Relaxed surfaces of ErMg2S2Se (P-3m1)

Miller indices refer to the conventional cell with roughly a = 3.8 Å, c = 9.5 Å. A slab's termination, or an adsorbate's site, needn't be the most stable one. Unless it was free, the lattice is the bulk crystal's, which may come from another functional.

A (10-12) slab (5 Er, 10 Mg, 10 S and 5 Se atoms), relaxed in r2SCAN:
30
Lattice="3.7641 0 0 0 11.5143 0 0 0 26.1381" pbc="T T F"
Se 1.882 2.084 7.506
S 1.882 5.817 7.532
S 1.882 9.797 7.683
Mg 0 0.136 7.804
Mg 0 4.051 7.824
Er 0 7.752 7.902
Mg 1.882 2.163 10.263
S 0 3.965 10.346
Er 1.882 5.997 10.317
Mg 1.882 9.778 10.32
Se 0 0.231 10.394
S 0 7.978 10.5
S 1.882 2.143 13.012
Mg 0 0.32 13.071
Er 0 4.131 13.069
S 1.882 6.12 13.126
Mg 0 7.943 13.067
Se 1.882 9.888 13.069
S 0 0.285 15.638
Se 0 8.032 15.744
Er 1.882 2.265 15.821
S 0 4.298 15.792
Mg 1.882 9.999 15.818
Mg 1.882 6.1 15.875
Er 0 0.511 18.236
Mg 0 4.211 18.314
Mg 0 8.127 18.335
S 1.882 9.98 18.456
S 1.882 2.446 18.606
Se 1.882 6.179 18.632

A (10-13) slab (10 Er, 20 Mg, 20 S and 10 Se atoms), relaxed in r2SCAN:
60
Lattice="7.5282 0 0 1.882 13.6276 0 0 0 26.6312" pbc="T T F"
Se 7.497 3.81 7.269
Mg 5.378 5.043 8.045
Mg 1.967 5.197 8.085
S 3.779 7.182 8.289
S 7.57 7.276 8.347
Er 5.658 8.976 8.94
Er 1.915 8.996 8.95
Mg 3.684 2.821 9.063
S 3.785 10.963 9.146
S 7.535 10.952 9.164
Mg 1.864 12.738 9.613
Se 1.854 0.974 9.687
Se 5.623 0.984 9.68
Mg 7.495 2.963 9.666
Mg 5.642 12.728 9.658
S 1.863 4.688 10.627
S 5.672 4.699 10.631
Er 3.771 6.592 11.03
Er 7.534 6.606 11.006
S 1.898 8.579 11.522
S 5.646 8.578 11.515
Mg 3.766 10.408 11.762
Mg 7.536 10.412 11.755
Se 1.882 12.305 12.204
Se 5.644 12.291 12.226
Mg 5.626 0.679 12.34
Mg 1.894 0.676 12.351
S 3.761 2.328 12.939
S 7.525 2.332 12.898
Er 1.882 4.27 13.316
Er 5.646 4.27 13.316
S 3.767 6.209 13.733
S 7.531 6.213 13.692
Mg 1.87 7.865 14.28
Mg 5.667 7.862 14.291
Se 3.764 9.863 14.427
Se 7.53 9.877 14.405
Mg 1.88 11.76 14.869
Mg 5.639 11.756 14.877
S 3.748 13.59 15.109
S 7.528 13.59 15.116
Er 3.758 1.935 15.625
Er 7.521 1.948 15.601
S 5.62 3.842 16
S 1.901 3.853 16.004
Se 1.91 7.567 16.944
Mg 3.797 5.578 16.966
Se 5.669 7.557 16.952
Mg 3.783 9.43 17.018
Mg 7.532 9.441 16.974
S 1.861 11.205 17.485
S 5.639 11.217 17.468
Mg 7.608 5.72 17.568
Er 3.731 13.173 17.681
Er 7.516 13.193 17.692
S 3.722 1.265 18.284
S 7.514 1.359 18.342
Mg 1.797 3.344 18.546
Mg 5.914 3.498 18.586
Se 3.796 4.731 19.362

A (10-11) slab (5 Er, 10 Mg, 10 S and 5 Se atoms), relaxed in r2SCAN with the first 12 atoms held:
30
Lattice="3.7641 0 0 1.882 10.035 0 0 0 30.1423" pbc="T T F"
Mg 1.882 4.24 12.24
Se 3.764 2.37 12.747
Mg 1.882 0.5 13.253
S 1.882 8.799 13.806
Er 3.764 6.858 14.288
S 1.882 4.917 14.77
Mg 3.764 3.181 15.323
Se 1.882 1.311 15.83
Mg 1.882 9.476 16.336
S 3.764 7.741 16.889
Er 1.882 5.799 17.371
S 3.764 3.858 17.853
S 3.764 0.63 7.622
Er 3.764 9.045 8.269
S 1.882 7.039 8.616
Mg 3.764 5.361 9.281
Se 1.882 3.544 9.597
Mg 3.764 1.686 9.874
S 3.764 9.834 10.767
Er 1.882 7.89 11.283
S 3.764 5.993 11.74
Mg 1.882 2.098 18.479
Se 3.764 0.19 18.895
Mg 3.764 8.411 19.605
S 1.882 6.611 19.854
Er 3.764 4.703 20.682
S 1.882 2.723 20.984
Mg 3.764 0.841 21.43
Se 3.764 9.142 22.177
Mg 1.882 6.99 22.484
